Relaxed structures from a DFT study of B at the Σ19 (116)[1-10] symmetric tilt grain boundary in bcc Mo

They can include metastable forms and reference structures, such as a clean host or a free molecule. Learned potentials proposed many of the starting structures, and made any amorphous part.

A periodic cell (BMo108), relaxed in r2SCAN with the first 14 atoms held:
109
Lattice="4.4559 6.867 0 -4.4559 6.867 0 0 0 28.1963" pbc="T T T"
Mo 1.114 2.808 0.49
Mo -1.114 4.983 0.503
Mo 1.114 9.675 0.49
Mo -1.114 11.85 0.503
Mo -3.342 7.111 1.03
Mo 1.114 7.111 1.03
Mo -1.114 2.448 1.872
Mo -1.114 9.315 1.872
Mo -1.114 6.894 26.593
Mo 3.342 6.894 26.593
Mo 1.114 4.845 27.133
Mo 1.114 11.712 27.133
Mo -1.114 2.544 27.307
Mo -1.114 9.411 27.307
Mo 1.115 4.705 2.198
Mo 1.114 11.571 2.199
Mo -1.114 6.811 2.635
Mo 3.342 6.811 2.635
Mo 1.114 2.09 3.317
Mo 1.114 8.957 3.316
Mo -1.115 4.306 3.732
Mo -1.114 11.173 3.732
Mo -3.343 6.461 4.221
Mo 1.114 6.46 4.222
Mo -1.114 1.753 4.8
Mo -1.113 8.62 4.8
Mo 1.115 3.938 5.275
Mo 1.114 10.806 5.275
Mo -1.113 6.111 5.756
Mo 3.341 6.112 5.756
Mo -3.342 8.268 6.308
Mo 1.114 8.269 6.305
Mo -1.113 3.577 6.807
Mo -1.114 10.444 6.807
Mo -3.343 5.749 7.301
Mo 1.113 5.75 7.304
Mo -1.115 7.906 7.845
Mo 3.342 7.906 7.846
Mo 1.114 3.218 8.339
Mo 1.114 10.085 8.339
Mo -1.116 5.391 8.834
Mo 3.344 5.391 8.834
Mo -3.341 7.565 9.368
Mo 1.114 7.563 9.352
Mo -1.115 2.86 9.884
Mo -1.113 9.726 9.884
Mo 1.114 5.047 10.332
Mo 1.113 11.928 10.333
Mo -1.119 7.205 10.921
Mo 3.347 7.205 10.921
Mo 1.114 2.46 11.412
Mo 1.115 9.363 11.409
Mo -1.11 4.715 11.832
Mo -1.119 11.583 11.832
Mo 1.114 6.886 12.434
Mo -3.342 6.871 12.481
Mo -1.106 2.047 12.984
Mo -1.123 8.913 12.984
Mo 1.114 11.238 13.232
Mo 1.114 4.394 13.257
Mo 1.115 1.87 14.603
Mo -1.149 3.974 14.601
B 1.114 6.322 14.64
Mo 1.115 8.669 14.598
Mo -1.078 10.841 14.6
Mo -1.115 6.548 15.047
Mo 3.345 6.549 15.049
Mo 1.114 4.39 15.979
Mo 1.114 11.244 15.996
Mo -1.111 2.117 16.314
Mo -1.116 8.984 16.314
Mo -3.342 6.895 16.753
Mo 1.114 6.908 16.843
Mo -1.115 4.751 17.424
Mo -1.112 11.617 17.424
Mo 1.114 2.527 17.854
Mo 1.114 9.409 17.857
Mo -1.126 7.248 18.334
Mo 3.354 7.248 18.334
Mo 1.115 5.091 18.919
Mo 1.115 11.965 18.918
Mo -1.114 2.909 19.389
Mo -1.112 9.776 19.389
Mo -3.341 7.612 19.88
Mo 1.114 7.611 19.895
Mo -1.115 5.454 20.418
Mo 3.344 5.455 20.419
Mo 1.114 3.287 20.928
Mo 1.114 10.154 20.927
Mo -1.115 7.978 21.412
Mo 3.343 7.978 21.412
Mo -3.342 5.828 21.968
Mo 1.114 5.829 21.968
Mo -1.113 3.654 22.454
Mo -1.115 10.521 22.454
Mo -3.342 8.35 22.948
Mo 1.114 8.351 22.952
Mo -1.113 6.187 23.48
Mo 3.342 6.187 23.48
Mo 1.114 4.027 24.003
Mo 1.115 10.894 24.001
Mo -1.114 1.824 24.432
Mo -1.114 8.691 24.432
Mo -3.341 6.553 25.052
Mo 1.114 6.553 25.051
Mo -1.114 4.42 25.525
Mo -1.113 11.287 25.525
Mo 1.114 2.176 25.932
Mo 1.114 9.044 25.934

A periodic cell (BMo108), relaxed in r2SCAN with the first 14 atoms held:
109
Lattice="4.4559 6.867 0 -4.4559 6.867 0 0 0 28.1963" pbc="T T T"
Mo 1.114 2.808 0.49
Mo -1.114 4.983 0.503
Mo 1.114 9.675 0.49
Mo -1.114 11.85 0.503
Mo -3.342 7.111 1.03
Mo 1.114 7.111 1.03
Mo -1.114 2.448 1.872
Mo -1.114 9.315 1.872
Mo -1.114 6.894 26.593
Mo 3.342 6.894 26.593
Mo 1.114 4.845 27.133
Mo 1.114 11.712 27.133
Mo -1.114 2.544 27.307
Mo -1.114 9.411 27.307
Mo 1.114 4.715 2.196
Mo 1.114 11.581 2.196
Mo -1.115 6.825 2.631
Mo 3.341 6.824 2.632
Mo 1.114 2.112 3.319
Mo 1.114 8.979 3.319
Mo -1.115 4.331 3.727
Mo -1.114 11.198 3.728
Mo -3.343 6.489 4.222
Mo 1.113 6.489 4.222
Mo -1.114 1.79 4.798
Mo -1.114 8.655 4.799
Mo 1.114 3.979 5.274
Mo 1.113 10.845 5.274
Mo -1.114 6.155 5.752
Mo 3.341 6.154 5.753
Mo -3.342 8.316 6.309
Mo 1.113 8.316 6.309
Mo -1.114 3.634 6.798
Mo -1.115 10.5 6.801
Mo -3.342 5.809 7.305
Mo 1.112 5.808 7.305
Mo -1.114 7.973 7.839
Mo 3.341 7.974 7.832
Mo 1.116 3.286 8.339
Mo 1.111 10.153 8.339
Mo -1.114 5.461 8.825
Mo 3.341 5.467 8.829
Mo -3.337 7.634 9.371
Mo 1.109 7.634 9.371
Mo -1.114 2.947 9.86
Mo -1.115 9.809 9.877
Mo 1.114 5.135 10.341
Mo 1.112 12.002 10.34
Mo -1.114 7.295 10.913
Mo 3.341 7.303 10.889
Mo 1.129 2.583 11.413
Mo 1.099 9.45 11.413
Mo -1.115 4.817 11.83
Mo -1.114 11.665 11.828
Mo -3.319 6.973 12.48
Mo 1.09 6.973 12.481
Mo -1.115 2.22 12.903
Mo -1.114 9.046 13.019
Mo 1.127 4.466 13.267
Mo 1.1 11.334 13.268
Mo 3.341 6.718 13.961
Mo 1.159 1.95 14.584
Mo -1.114 4.056 14.614
Mo 1.068 8.819 14.584
Mo -1.115 11.076 14.723
Mo -1.116 6.611 15.035
Mo 1.07 4.304 16.043
Mo 1.155 11.171 16.043
Mo -1.114 1.918 16.156
B 3.344 6.372 16.157
Mo -1.114 8.965 16.278
Mo -3.347 6.826 16.743
Mo 1.119 6.826 16.74
Mo -1.115 4.66 17.439
Mo -1.115 11.467 17.53
Mo 1.133 9.302 17.849
Mo 1.093 2.434 17.85
Mo -1.115 7.178 18.311
Mo 3.341 7.157 18.39
Mo 1.099 5.025 18.956
Mo 1.128 11.892 18.956
Mo -1.115 2.829 19.374
Mo -1.114 9.679 19.414
Mo -3.339 7.537 19.89
Mo 1.11 7.537 19.889
Mo -1.115 5.39 20.423
Mo 3.342 5.383 20.452
Mo 1.11 3.219 20.936
Mo 1.117 10.085 20.936
Mo -1.115 7.915 21.412
Mo 3.341 7.918 21.42
Mo -3.341 5.776 21.979
Mo 1.113 5.777 21.979
Mo -1.114 3.602 22.452
Mo -1.115 10.469 22.464
Mo -3.343 8.304 22.957
Mo 1.114 8.305 22.957
Mo -1.114 6.146 23.485
Mo 3.342 6.148 23.488
Mo 1.113 3.992 24.007
Mo 1.115 10.859 24.007
Mo -1.115 1.791 24.437
Mo -1.115 8.657 24.436
Mo -3.342 6.53 25.053
Mo 1.113 6.529 25.053
Mo -1.114 4.398 25.523
Mo -1.114 11.266 25.527
Mo 1.114 2.158 25.939
Mo 1.114 9.024 25.94

A periodic cell (Mo108), relaxed in r2SCAN with the first 14 atoms held:
108
Lattice="4.4559 6.867 0 -4.4559 6.867 0 0 0 28.1963" pbc="T T T"
Mo 1.114 2.808 0.49
Mo -1.114 4.983 0.503
Mo 1.114 9.675 0.49
Mo -1.114 11.85 0.503
Mo -3.342 7.111 1.03
Mo 1.114 7.111 1.03
Mo -1.114 2.448 1.872
Mo -1.114 9.315 1.872
Mo -1.114 6.894 26.593
Mo 3.342 6.894 26.593
Mo 1.114 4.845 27.133
Mo 1.114 11.712 27.133
Mo -1.114 2.544 27.307
Mo -1.114 9.411 27.307
Mo 1.114 4.706 2.204
Mo 1.114 11.572 2.204
Mo -1.115 6.814 2.641
Mo 3.342 6.814 2.642
Mo 1.114 2.094 3.325
Mo 1.114 8.961 3.325
Mo -1.114 4.309 3.737
Mo -1.115 11.176 3.738
Mo -3.343 6.464 4.233
Mo 1.114 6.464 4.233
Mo -1.114 1.758 4.81
Mo -1.113 8.624 4.808
Mo 1.115 3.943 5.287
Mo 1.114 10.81 5.288
Mo -1.114 6.116 5.769
Mo 3.342 6.116 5.77
Mo -3.343 8.271 6.325
Mo 1.115 8.272 6.324
Mo -1.114 3.584 6.816
Mo -1.114 10.45 6.818
Mo -3.341 5.755 7.321
Mo 1.113 5.756 7.321
Mo -1.114 7.914 7.856
Mo 3.342 7.913 7.862
Mo 1.115 3.222 8.358
Mo 1.113 10.089 8.358
Mo -1.114 5.398 8.846
Mo 3.342 5.401 8.853
Mo -3.34 7.562 9.398
Mo 1.114 7.562 9.398
Mo -1.113 2.867 9.89
Mo -1.114 9.726 9.897
Mo 1.116 5.058 10.352
Mo 1.112 11.925 10.352
Mo -1.113 7.209 10.94
Mo 3.343 7.209 10.962
Mo 1.123 2.487 11.435
Mo 1.107 9.354 11.435
Mo -1.114 4.73 11.846
Mo -1.114 11.574 11.842
Mo -3.348 6.871 12.535
Mo 1.122 6.871 12.537
Mo -1.114 2.105 12.968
Mo -1.114 8.916 13.021
Mo 1.123 4.367 13.257
Mo 1.105 11.234 13.256
Mo 3.343 6.586 14.205
Mo 1.112 1.877 14.636
Mo -1.114 4.032 14.612
Mo 1.117 8.746 14.637
Mo -1.114 10.889 14.646
Mo -1.115 6.599 15.061
Mo 1.106 4.401 16.003
Mo 1.121 11.268 16.003
Mo -1.115 2.075 16.243
Mo -1.114 8.993 16.3
Mo -3.336 6.903 16.736
Mo 1.106 6.903 16.735
Mo -1.115 4.747 17.413
Mo -1.115 11.64 17.406
Mo 1.105 2.534 17.835
Mo 1.121 9.401 17.835
Mo -1.115 7.251 18.303
Mo 3.341 7.253 18.323
Mo 1.113 5.105 18.914
Mo 1.115 11.972 18.914
Mo -1.114 2.91 19.362
Mo -1.114 9.783 19.368
Mo -3.343 7.615 19.869
Mo 1.115 7.615 19.869
Mo -1.114 5.454 20.401
Mo 3.342 5.453 20.406
Mo 1.113 3.287 20.914
Mo 1.114 10.154 20.915
Mo -1.114 7.974 21.391
Mo 3.341 7.976 21.395
Mo -3.343 5.828 21.959
Mo 1.115 5.828 21.959
Mo -1.114 3.651 22.437
Mo -1.114 10.518 22.439
Mo -3.341 8.349 22.941
Mo 1.113 8.35 22.941
Mo -1.114 6.185 23.47
Mo 3.342 6.185 23.47
Mo 1.113 4.026 23.994
Mo 1.115 10.893 23.994
Mo -1.114 1.822 24.423
Mo -1.114 8.69 24.422
Mo -3.342 6.551 25.046
Mo 1.114 6.552 25.046
Mo -1.113 4.416 25.518
Mo -1.114 11.284 25.518
Mo 1.114 2.176 25.93
Mo 1.114 9.043 25.93

A periodic cell (BMo107), relaxed in r2SCAN with the first 14 atoms held:
108
Lattice="4.4559 6.867 0 -4.4559 6.867 0 0 0 28.1963" pbc="T T T"
Mo 1.114 2.808 0.49
Mo -1.114 4.983 0.503
Mo 1.114 9.675 0.49
Mo -1.114 11.85 0.503
Mo -3.342 7.111 1.03
Mo 1.114 7.111 1.03
Mo -1.114 2.448 1.872
Mo -1.114 9.315 1.872
Mo -1.114 6.894 26.593
Mo 3.342 6.894 26.593
Mo 1.114 4.845 27.133
Mo 1.114 11.712 27.133
Mo -1.114 2.544 27.307
Mo -1.114 9.411 27.307
Mo 1.115 4.684 2.226
Mo 1.114 11.55 2.224
Mo -1.113 6.79 2.659
Mo 3.342 6.79 2.658
Mo 1.114 2.055 3.34
Mo 1.114 8.919 3.338
Mo -1.113 4.264 3.761
Mo -1.113 11.13 3.761
Mo -3.342 6.412 4.257
Mo 1.115 6.41 4.263
Mo -1.113 8.559 4.832
Mo 3.344 8.56 4.831
Mo 1.116 3.869 5.322
Mo 1.115 10.738 5.319
Mo -1.111 6.038 5.802
Mo 3.341 6.038 5.802
Mo -3.341 8.181 6.368
Mo 1.115 8.183 6.364
Mo -1.111 3.49 6.853
Mo -1.114 10.357 6.854
Mo 1.115 5.645 7.381
Mo -3.34 5.653 7.361
Mo -1.113 7.802 7.908
Mo 3.344 7.801 7.908
Mo 1.115 3.103 8.407
Mo 1.115 9.977 8.4
Mo -1.108 5.282 8.89
Mo 3.339 5.282 8.89
Mo 1.116 7.419 9.434
Mo -3.339 7.431 9.453
Mo -1.113 2.708 9.939
Mo -1.11 9.574 9.938
Mo 1.116 11.803 10.36
Mo 1.117 4.913 10.471
Mo -1.109 7.053 11.038
Mo 3.342 7.054 11.039
Mo 1.116 2.34 11.537
Mo 1.117 9.119 11.463
Mo -1.038 4.546 11.831
Mo -1.185 11.414 11.832
Mo -3.34 6.758 12.631
Mo -1.154 1.948 13.063
B 1.116 4.15 13.089
Mo -1.071 8.814 13.062
Mo 1.116 11.02 13.141
Mo 1.116 6.463 13.297
Mo -1.016 4.28 14.388
Mo -1.208 11.147 14.388
Mo 1.115 2.084 14.589
Mo 1.116 8.935 14.677
Mo -1.121 6.81 15.067
Mo 3.351 6.809 15.064
Mo 1.116 4.617 15.714
Mo 1.115 11.518 15.838
Mo -1.108 2.395 16.223
Mo -1.118 9.261 16.223
Mo -3.341 7.125 16.688
Mo 1.115 7.121 16.657
Mo -1.105 4.965 17.285
Mo -1.12 11.833 17.286
Mo 1.115 2.755 17.759
Mo 1.115 9.625 17.768
Mo -1.115 7.449 18.247
Mo 3.345 7.449 18.246
Mo -3.341 5.277 18.818
Mo 1.115 5.276 18.777
Mo -1.111 3.095 19.305
Mo -1.114 9.962 19.305
Mo -3.341 7.778 19.802
Mo 1.115 7.777 19.798
Mo -1.112 5.607 20.339
Mo 3.342 5.606 20.339
Mo 1.115 3.431 20.854
Mo 1.115 10.297 20.858
Mo -1.113 8.114 21.348
Mo 3.342 8.114 21.348
Mo 1.115 5.949 21.898
Mo -3.341 5.95 21.906
Mo -1.112 3.768 22.395
Mo -1.114 10.635 22.395
Mo -3.341 8.453 22.895
Mo 1.115 8.453 22.897
Mo -1.112 6.274 23.438
Mo 3.342 6.273 23.438
Mo 1.115 4.104 23.962
Mo 1.115 10.97 23.961
Mo -1.113 1.894 24.395
Mo -1.114 8.761 24.395
Mo -3.342 6.602 25.023
Mo 1.114 6.602 25.021
Mo -1.113 4.459 25.5
Mo -1.113 11.325 25.5
Mo 1.114 2.216 25.906
Mo 1.114 9.083 25.907

A periodic cell (Mo108), relaxed in r2SCAN with the first 14 atoms held:
108
Lattice="4.4559 6.867 0 -4.4559 6.867 0 0 0 28.1963" pbc="T T T"
Mo 1.114 2.808 0.49
Mo -1.114 4.983 0.503
Mo 1.114 9.675 0.49
Mo -1.114 11.85 0.503
Mo -3.342 7.111 1.03
Mo 1.114 7.111 1.03
Mo -1.114 2.448 1.872
Mo -1.114 9.315 1.872
Mo -1.114 6.894 26.593
Mo 3.342 6.894 26.593
Mo 1.114 4.845 27.133
Mo 1.114 11.712 27.133
Mo -1.114 2.544 27.307
Mo -1.114 9.411 27.307
Mo 1.115 4.682 2.207
Mo 1.114 11.549 2.207
Mo -1.114 6.785 2.636
Mo 3.343 6.786 2.636
Mo 1.115 2.046 3.319
Mo 1.114 8.911 3.318
Mo -1.115 4.259 3.738
Mo -1.113 11.126 3.738
Mo -3.342 6.404 4.231
Mo 1.114 6.404 4.231
Mo -1.114 8.547 4.8
Mo 3.344 8.548 4.799
Mo 1.115 3.857 5.284
Mo 1.115 10.724 5.285
Mo -1.112 6.026 5.759
Mo 3.341 6.026 5.759
Mo -3.341 8.162 6.324
Mo 1.115 8.166 6.321
Mo -1.114 3.473 6.809
Mo -1.112 10.339 6.81
Mo -3.341 5.635 7.314
Mo 1.115 5.633 7.312
Mo -1.111 7.785 7.85
Mo 3.342 7.784 7.85
Mo 1.115 3.083 8.351
Mo 1.115 9.947 8.357
Mo -1.112 5.263 8.815
Mo 3.341 5.263 8.815
Mo -3.34 7.395 9.393
Mo 1.116 7.403 9.383
Mo -1.121 2.681 9.883
Mo -1.103 9.548 9.883
Mo 1.116 4.912 10.326
Mo 1.115 11.756 10.315
Mo -1.109 7.024 10.968
Mo 3.341 7.024 10.968
Mo 1.115 2.223 11.391
Mo 1.116 9.07 11.463
Mo -1.113 4.523 11.739
Mo -1.112 11.389 11.738
Mo -3.34 6.684 12.594
Mo -1.136 1.916 13.063
Mo 1.115 4.028 13.081
Mo -1.09 8.781 13.065
Mo 1.115 10.986 13.126
Mo 1.114 6.582 13.481
Mo -1.092 4.291 14.485
Mo -1.134 11.16 14.485
Mo 1.115 1.979 14.668
Mo 1.115 8.937 14.725
Mo -1.104 6.801 15.166
Mo 3.332 6.801 15.164
Mo 1.115 4.615 15.89
Mo 1.115 11.501 15.896
Mo -1.103 2.387 16.284
Mo -1.123 9.253 16.284
Mo 1.114 7.115 16.74
Mo -3.341 7.107 16.772
Mo -1.11 4.948 17.379
Mo -1.118 11.815 17.379
Mo 1.114 2.739 17.82
Mo 1.114 9.616 17.83
Mo -1.115 7.44 18.316
Mo 3.343 7.439 18.315
Mo -3.342 5.266 18.881
Mo 1.114 5.269 18.87
Mo -1.113 3.082 19.364
Mo -1.114 9.949 19.364
Mo -3.342 7.769 19.867
Mo 1.114 7.768 19.86
Mo -1.114 5.601 20.398
Mo 3.343 5.601 20.398
Mo 1.114 3.423 20.904
Mo 1.114 10.292 20.908
Mo -1.112 8.108 21.396
Mo 3.341 8.108 21.396
Mo -3.342 5.946 21.948
Mo 1.114 5.945 21.947
Mo -1.113 3.763 22.436
Mo -1.114 10.63 22.436
Mo -3.341 8.449 22.934
Mo 1.115 8.45 22.932
Mo -1.113 6.271 23.47
Mo 3.343 6.271 23.47
Mo 1.115 4.102 23.99
Mo 1.115 10.969 23.991
Mo -1.113 1.891 24.42
Mo -1.114 8.758 24.42
Mo -3.342 6.601 25.046
Mo 1.114 6.601 25.046
Mo -1.114 4.459 25.52
Mo -1.114 11.325 25.52
Mo 1.114 2.215 25.925
Mo 1.114 9.082 25.924

A periodic cell (BMo107), relaxed in r2SCAN with the first 14 atoms held:
108
Lattice="4.4559 6.867 0 -4.4559 6.867 0 0 0 28.1963" pbc="T T T"
Mo 1.114 2.808 0.49
Mo -1.114 4.983 0.503
Mo 1.114 9.675 0.49
Mo -1.114 11.85 0.503
Mo -3.342 7.111 1.03
Mo 1.114 7.111 1.03
Mo -1.114 2.448 1.872
Mo -1.114 9.315 1.872
Mo -1.114 6.894 26.593
Mo 3.342 6.894 26.593
Mo 1.114 4.845 27.133
Mo 1.114 11.712 27.133
Mo -1.114 2.544 27.307
Mo -1.114 9.411 27.307
Mo 1.114 4.707 2.221
Mo 1.114 11.573 2.222
Mo -1.114 6.817 2.666
Mo 3.342 6.816 2.667
Mo 1.114 2.1 3.345
Mo 1.114 8.967 3.345
Mo -1.115 4.31 3.765
Mo -1.114 11.178 3.763
Mo -3.343 6.469 4.261
Mo 1.114 6.469 4.261
Mo -1.114 1.765 4.84
Mo -1.114 8.631 4.842
Mo 1.115 3.95 5.324
Mo 1.113 10.817 5.324
Mo -1.114 6.125 5.81
Mo 3.342 6.123 5.817
Mo -3.342 8.285 6.366
Mo 1.114 8.284 6.366
Mo -1.114 3.597 6.865
Mo -1.114 10.465 6.867
Mo -3.343 5.769 7.374
Mo 1.114 5.769 7.374
Mo -1.114 7.93 7.92
Mo 3.342 7.929 7.92
Mo 1.116 3.242 8.413
Mo 1.112 10.109 8.413
Mo -1.114 5.415 8.911
Mo 3.342 5.412 8.941
Mo -3.339 7.582 9.456
Mo 1.112 7.582 9.456
Mo -1.114 2.89 9.956
Mo -1.114 9.753 9.961
Mo 1.118 5.087 10.437
Mo 1.111 11.954 10.438
Mo -1.113 7.242 11.023
Mo 3.343 7.226 11.031
Mo 1.121 2.511 11.496
Mo 1.109 9.379 11.497
Mo -1.113 4.767 11.905
Mo -1.114 11.595 12.019
Mo -3.337 6.906 12.605
Mo 1.109 6.905 12.607
Mo -1.114 2.099 13.02
Mo -1.113 9.041 13.114
Mo 1.204 4.392 13.342
Mo 1.024 11.261 13.343
Mo 1.093 1.918 14.627
Mo -1.114 4.063 14.59
Mo 1.137 8.784 14.626
Mo 3.341 6.466 14.701
B -1.114 10.999 14.659
Mo -1.115 6.672 15.032
Mo 1.171 4.403 15.909
Mo 1.055 11.268 15.91
Mo -1.115 9.095 16.169
Mo -1.115 2.153 16.255
Mo -3.337 6.929 16.638
Mo 1.107 6.93 16.639
Mo -1.115 11.635 17.239
Mo -1.115 4.803 17.362
Mo 1.11 2.562 17.782
Mo 1.115 9.429 17.783
Mo -1.115 7.284 18.249
Mo 3.341 7.269 18.247
Mo 1.117 5.128 18.83
Mo 1.11 11.995 18.831
Mo -1.114 2.943 19.32
Mo -1.115 9.805 19.313
Mo -3.344 7.634 19.798
Mo 1.115 7.634 19.799
Mo 3.341 5.471 20.324
Mo -1.115 5.48 20.354
Mo 1.115 3.31 20.865
Mo 1.112 10.177 20.865
Mo -1.114 7.999 21.348
Mo 3.341 7.997 21.347
Mo -3.344 5.846 21.91
Mo 1.115 5.846 21.91
Mo -1.114 3.67 22.402
Mo -1.115 10.538 22.398
Mo -3.341 8.364 22.899
Mo 1.113 8.364 22.9
Mo -1.114 6.197 23.441
Mo 3.342 6.196 23.432
Mo 1.114 4.037 23.966
Mo 1.113 10.904 23.967
Mo -1.114 1.833 24.401
Mo -1.114 8.701 24.398
Mo -3.342 6.559 25.022
Mo 1.115 6.559 25.022
Mo -1.113 4.422 25.5
Mo -1.114 11.29 25.499
Mo 1.113 2.182 25.909
Mo 1.114 9.048 25.91

A periodic cell (BMo107), relaxed in r2SCAN with the first 14 atoms held:
108
Lattice="4.4559 6.867 0 -4.4559 6.867 0 0 0 28.1963" pbc="T T T"
Mo 1.114 2.808 0.49
Mo -1.114 4.983 0.503
Mo 1.114 9.675 0.49
Mo -1.114 11.85 0.503
Mo -3.342 7.111 1.03
Mo 1.114 7.111 1.03
Mo -1.114 2.448 1.872
Mo -1.114 9.315 1.872
Mo -1.114 6.894 26.593
Mo 3.342 6.894 26.593
Mo 1.114 4.845 27.133
Mo 1.114 11.712 27.133
Mo -1.114 2.544 27.307
Mo -1.114 9.411 27.307
Mo 1.115 4.724 2.218
Mo 1.114 11.59 2.219
Mo -1.114 6.841 2.661
Mo 3.342 6.841 2.662
Mo 1.114 2.142 3.353
Mo 1.115 9.009 3.351
Mo -1.114 4.357 3.76
Mo -1.114 11.225 3.76
Mo -3.342 6.523 4.263
Mo 1.113 6.522 4.265
Mo -1.114 1.832 4.841
Mo -1.114 8.698 4.841
Mo 1.114 4.023 5.326
Mo 1.114 10.889 5.326
Mo -1.112 6.204 5.807
Mo 3.341 6.203 5.807
Mo -3.341 8.374 6.373
Mo 1.115 8.374 6.372
Mo -1.112 3.698 6.862
Mo -1.114 10.564 6.862
Mo -3.342 5.876 7.379
Mo 1.115 5.875 7.388
Mo -1.113 8.051 7.909
Mo 3.342 8.051 7.909
Mo 1.115 3.366 8.422
Mo 1.114 10.232 8.419
Mo -1.112 5.548 8.918
Mo 3.342 5.549 8.918
Mo -3.34 7.719 9.467
Mo 1.115 7.72 9.471
Mo -1.112 3.041 9.957
Mo -1.114 9.908 9.957
Mo -3.341 5.225 10.451
Mo 1.115 5.226 10.493
Mo -1.116 7.402 11.02
Mo 3.346 7.402 11.018
Mo 1.116 2.707 11.514
Mo 1.116 9.576 11.502
Mo -1.105 4.923 11.973
Mo -1.121 11.79 11.974
Mo -3.341 7.085 12.587
Mo 1.115 7.087 12.619
Mo -1.107 2.356 13.039
Mo -1.118 9.224 13.039
Mo 1.116 11.476 13.423
Mo 1.115 4.587 13.546
Mo -1.125 6.782 14.214
Mo 3.356 6.782 14.211
Mo 1.115 8.927 14.604
Mo 1.116 2.056 14.695
Mo -1.004 4.245 14.871
Mo -1.221 11.112 14.871
Mo 1.115 6.469 15.934
Mo 1.115 11.091 16.111
Mo -1.168 1.972 16.212
B 1.115 4.17 16.172
Mo -1.058 8.842 16.212
Mo -3.341 6.816 16.672
Mo -1.038 4.625 17.413
Mo -1.19 11.492 17.413
Mo 1.114 2.409 17.742
Mo 1.114 9.194 17.811
Mo -1.104 7.123 18.237
Mo 3.332 7.122 18.238
Mo 1.114 4.989 18.799
Mo 1.114 11.875 18.912
Mo -1.114 2.784 19.322
Mo -1.115 9.652 19.322
Mo -3.342 7.511 19.821
Mo 1.114 7.498 19.844
Mo -1.11 5.36 20.363
Mo 3.338 5.361 20.364
Mo 1.114 3.194 20.87
Mo 1.114 10.068 20.877
Mo -1.116 7.887 21.349
Mo 3.344 7.887 21.35
Mo -3.342 5.749 21.923
Mo 1.114 5.74 21.903
Mo -1.113 3.578 22.405
Mo -1.114 10.445 22.406
Mo -3.342 8.28 22.903
Mo 1.114 8.28 22.908
Mo -1.112 6.126 23.444
Mo 3.34 6.126 23.445
Mo 1.113 3.972 23.966
Mo 1.114 10.84 23.968
Mo -1.114 1.776 24.403
Mo -1.114 8.644 24.404
Mo -3.341 6.519 25.024
Mo 1.114 6.515 25.017
Mo -1.114 4.386 25.497
Mo -1.114 11.253 25.497
Mo 1.115 2.149 25.915
Mo 1.115 9.015 25.919

A periodic cell (Mo108), relaxed in r2SCAN with the first 14 atoms held:
108
Lattice="4.4559 6.867 0 -4.4559 6.867 0 0 0 28.1963" pbc="T T T"
Mo 1.114 2.808 0.49
Mo -1.114 4.983 0.503
Mo 1.114 9.675 0.49
Mo -1.114 11.85 0.503
Mo -3.342 7.111 1.03
Mo 1.114 7.111 1.03
Mo -1.114 2.448 1.872
Mo -1.114 9.315 1.872
Mo -1.114 6.894 26.593
Mo 3.342 6.894 26.593
Mo 1.114 4.845 27.133
Mo 1.114 11.712 27.133
Mo -1.114 2.544 27.307
Mo -1.114 9.411 27.307
Mo 1.114 4.726 2.201
Mo 1.114 11.593 2.201
Mo -1.114 6.84 2.64
Mo 3.341 6.84 2.641
Mo 1.114 2.139 3.331
Mo 1.114 9.007 3.331
Mo -1.114 4.359 3.735
Mo -1.115 11.226 3.735
Mo -3.342 6.522 4.235
Mo 1.113 6.523 4.236
Mo -1.114 1.83 4.812
Mo -1.114 8.697 4.812
Mo 1.114 4.023 5.29
Mo 1.114 10.89 5.289
Mo -1.114 6.204 5.767
Mo 3.342 6.204 5.767
Mo -3.341 8.373 6.33
Mo 1.114 8.373 6.332
Mo -1.113 3.697 6.817
Mo -1.115 10.564 6.816
Mo -3.342 5.876 7.331
Mo 1.114 5.875 7.333
Mo -1.112 8.049 7.855
Mo 3.34 8.049 7.855
Mo 1.114 3.361 8.367
Mo 1.114 10.231 8.362
Mo -1.114 5.549 8.852
Mo 3.343 5.549 8.852
Mo -3.341 7.716 9.399
Mo 1.115 7.716 9.406
Mo -1.113 3.033 9.892
Mo -1.113 9.9 9.891
Mo -3.341 5.221 10.383
Mo 1.115 5.223 10.395
Mo -1.114 7.399 10.944
Mo 3.344 7.399 10.943
Mo 1.115 2.695 11.449
Mo 1.115 9.574 11.437
Mo -1.108 4.913 11.87
Mo -1.118 11.781 11.871
Mo -3.341 7.074 12.5
Mo 1.115 7.085 12.537
Mo -1.102 2.353 12.973
Mo -1.124 9.221 12.973
Mo 1.115 4.587 13.366
Mo 1.115 11.467 13.355
Mo -1.106 6.785 14.104
Mo 3.337 6.785 14.103
Mo 1.115 1.962 14.619
Mo 1.115 8.939 14.555
Mo -1.085 4.269 14.758
Mo -1.141 11.136 14.758
Mo 1.115 6.611 15.816
Mo 1.114 11.073 16.122
Mo -1.15 1.962 16.201
Mo 1.114 4.064 16.176
Mo -1.077 8.83 16.201
Mo -3.343 6.762 16.703
Mo -1.114 4.612 17.5
Mo -1.117 11.48 17.499
Mo 1.113 9.17 17.81
Mo 1.113 2.306 17.892
Mo -1.105 7.11 18.289
Mo 3.331 7.11 18.289
Mo 1.113 4.999 18.933
Mo 1.114 11.848 18.947
Mo -1.125 2.774 19.371
Mo -1.105 9.642 19.371
Mo -3.342 7.489 19.878
Mo 1.113 7.496 19.881
Mo -1.113 5.356 20.428
Mo 3.34 5.356 20.427
Mo 1.114 3.189 20.92
Mo 1.114 10.056 20.913
Mo -1.112 7.883 21.395
Mo 3.338 7.883 21.396
Mo -3.342 5.744 21.963
Mo 1.114 5.741 21.963
Mo -1.116 3.573 22.442
Mo -1.112 10.44 22.443
Mo -3.342 8.274 22.94
Mo 1.114 8.275 22.942
Mo -1.113 6.124 23.477
Mo 3.341 6.124 23.477
Mo 1.114 3.969 23.995
Mo 1.114 10.836 23.994
Mo -1.114 1.772 24.428
Mo -1.114 8.64 24.428
Mo -3.342 6.517 25.043
Mo 1.114 6.515 25.042
Mo -1.114 4.386 25.514
Mo -1.113 11.253 25.514
Mo 1.115 2.147 25.934
Mo 1.114 9.014 25.934
